Relaxed surfaces of Tl5Se2Br (I4/mcm)

Miller indices refer to the conventional cell with roughly a = 8.5 Å, c = 12.7 Å. A slab's termination, or an adsorbate's site, needn't be the most stable one. Unless it was free, the lattice is the bulk crystal's, which may come from another functional.

A (001) slab (4 Br, 8 Se and 20 Tl atoms), relaxed in r2SCAN+rVV10 with the first 10 atoms held:
32
Lattice="8.5217 0 0 0 8.5217 0 0 0 27.1684" pbc="T T F"
Tl 5.515 1.255 12.27
Tl 1.255 3.006 12.27
Tl 7.267 5.515 12.27
Tl 3.006 7.267 12.27
Br 0 0 13.584
Br 4.261 4.261 13.584
Tl 3.006 1.255 14.899
Tl 7.267 3.006 14.899
Tl 1.255 5.515 14.899
Tl 5.515 7.267 14.899
Br 0 0 7.256
Tl 5.637 1.074 8.416
Tl 1.074 2.885 8.416
Tl 7.448 5.637 8.416
Tl 2.885 7.448 8.416
Tl 4.261 4.261 9.626
Se 2.922 1.408 10.366
Se 7.114 2.922 10.366
Se 1.408 5.599 10.366
Se 5.599 7.114 10.366
Tl 0 0 10.46
Tl 4.261 4.261 16.708
Se 5.669 1.338 16.803
Se 1.338 2.853 16.803
Se 7.183 5.669 16.803
Se 2.853 7.183 16.803
Tl 0 0 17.543
Tl 3.187 1.376 18.752
Tl 7.146 3.187 18.752
Tl 1.376 5.335 18.752
Tl 5.335 7.146 18.752
Br 4.261 4.261 19.913

A (112) slab (6 Br, 12 Se and 30 Tl atoms), relaxed in r2SCAN+rVV10:
48
Lattice="8.7788 0 0 0 12.0515 0 0 0 27.5463" pbc="T T F"
Tl 8.734 0.023 7.202
Tl 2.244 3.192 7.797
Se 8.197 2.85 8.027
Tl 5.632 4.773 7.964
Tl 5.379 1.277 8.107
Br 2.313 6.021 9.132
Tl 0.353 8.837 9.083
Br 2.32 0.051 9.205
Tl 4.362 9.04 9.195
Se 6.797 7.092 9.421
Se 6.87 11.018 9.394
Se 5.416 3.029 10.635
Tl 8.231 4.797 10.596
Tl 8.162 1.299 10.734
Tl 2.448 3.008 11.25
Tl 4.622 6.038 11.447
Tl 4.654 12.023 11.526
Tl 6.913 9.024 11.993
Se 3.944 9.034 12.396
Tl 1.238 10.796 12.414
Tl 1.241 7.271 12.461
Tl 5.196 3.048 13.704
Se 2.575 1.1 13.773
Tl 8.732 3.048 13.842
Se 2.575 4.911 13.773
Br 6.964 6.039 13.773
Br 6.964 12.029 13.773
Tl 3.908 7.271 15.085
Se 1.205 9.034 15.15
Tl 3.911 10.796 15.132
Tl 7.015 9.024 15.554
Tl 0.496 12.023 16.02
Tl 0.528 6.038 16.099
Tl 2.701 3.008 16.296
Tl 5.767 1.299 16.812
Se 8.513 3.029 16.912
Tl 5.697 4.797 16.95
Se 7.132 7.092 18.126
Se 7.058 11.018 18.153
Br 2.83 0.051 18.341
Br 2.837 6.021 18.414
Tl 0.788 9.04 18.351
Tl 4.796 8.837 18.464
Tl 8.549 1.277 19.439
Se 5.731 2.85 19.519
Tl 8.296 4.773 19.582
Tl 2.906 3.192 19.75
Tl 5.194 0.023 20.344

A (101) slab (8 Br, 16 Se and 40 Tl atoms), relaxed in r2SCAN+rVV10:
64
Lattice="8.7788 0 0 -0.5067 14.9014 0 0 0 28.5761" pbc="T T F"
Tl 8.096 14.687 7.044
Tl 8.189 4.032 7.163
Tl 3.641 11.441 7.211
Se 1.943 5.18 8.282
Se 6.206 12.729 8.335
Tl 0.747 7.892 8.506
Br 1.726 13.583 8.625
Tl 5.335 0.524 8.74
Br 6.584 6.218 8.761
Tl 2.331 2.363 9.313
Se 8.163 1.821 9.365
Tl 6.426 9.76 9.387
Se 3.474 9.511 9.552
Tl 3.572 6.453 10.409
Tl 0.785 10.786 10.642
Tl 5.462 3.462 10.662
Tl 0.042 4.876 10.688
Tl 4.043 12.436 10.707
Tl 7.64 13.842 10.723
Se 0.774 7.753 11.705
Se 5.477 0.439 11.861
Tl 6.569 7.469 12.129
Tl 2.462 0.115 12.196
Br 2.474 3.569 12.408
Br 6.345 11.033 12.444
Tl 3.428 9.206 12.749
Tl 8.127 1.875 12.794
Se 6.669 4.484 13.235
Se 2.109 11.907 13.218
Tl 0.535 6.023 14.244
Tl -0.043 9.739 14.201
Tl 4.107 6.02 14.332
Tl 4.651 13.489 14.288
Tl 8.264 13.456 14.288
Tl 4.686 2.304 14.375
Se 6.753 7.559 15.341
Se 2.533 0.136 15.358
Tl 1.215 2.837 15.827
Tl 5.295 10.167 15.783
Br 7.076 1.01 16.133
Br 2.169 8.474 16.168
Tl 6.852 4.574 16.447
Tl 2.18 11.928 16.38
Se 7.945 11.604 16.715
Se 3.869 4.29 16.871
Tl 3.858 1.257 17.935
Tl 4.601 7.167 17.888
Tl 7.959 8.581 17.914
Tl 5.275 13.103 17.853
Tl 0.093 14.508 17.869
Tl 1.071 5.59 18.167
Se 1.169 2.532 19.025
Tl 6.995 2.283 19.189
Se 5.259 10.222 19.212
Tl 2.312 9.68 19.263
Br 6.837 5.825 19.816
Tl 8.086 11.519 19.836
Br 2.41 13.361 19.951
Tl 3.896 4.151 20.07
Se 6.709 14.215 20.242
Se 2.699 6.862 20.294
Tl 1.001 0.601 21.365
Tl 5.232 8.011 21.413
Tl 4.819 12.257 21.532

A (001) slab (6 Br, 12 Se and 30 Tl atoms), relaxed in r2SCAN+rVV10 with the first 18 atoms held:
48
Lattice="8.5217 0 0 0 8.5217 0 0 0 33.5525" pbc="T T F"
Br 0 0 13.584
Br 4.261 4.261 13.584
Tl 3.006 1.255 14.899
Tl 7.267 3.006 14.899
Tl 1.255 5.515 14.899
Tl 5.515 7.267 14.899
Tl 0 0 16.776
Se 5.601 1.34 16.776
Se 1.34 2.921 16.776
Tl 4.261 4.261 16.776
Se 7.182 5.601 16.776
Se 2.921 7.182 16.776
Tl 3.006 1.255 18.654
Tl 7.267 3.006 18.654
Tl 1.255 5.515 18.654
Tl 5.515 7.267 18.654
Br 0 0 19.968
Br 4.261 4.261 19.968
Br 0 0 7.221
Tl 5.639 1.054 8.329
Tl 1.054 2.883 8.329
Tl 7.467 5.639 8.329
Tl 2.883 7.467 8.329
Tl 4.261 4.261 9.375
Se 2.925 1.441 10.268
Se 7.081 2.925 10.268
Se 1.441 5.597 10.268
Se 5.597 7.081 10.268
Tl 0 0 10.471
Tl 5.429 1.332 12.183
Tl 1.332 3.093 12.183
Tl 7.19 5.429 12.183
Tl 3.093 7.19 12.183
Tl 5.429 1.332 21.37
Tl 1.332 3.093 21.37
Tl 7.19 5.429 21.37
Tl 3.093 7.19 21.37
Tl 0 0 23.081
Se 2.925 1.441 23.284
Se 7.081 2.925 23.284
Se 1.441 5.597 23.284
Se 5.597 7.081 23.284
Tl 4.261 4.261 24.177
Tl 5.639 1.054 25.223
Tl 1.054 2.883 25.223
Tl 7.467 5.639 25.223
Tl 2.883 7.467 25.223
Br 0 0 26.332
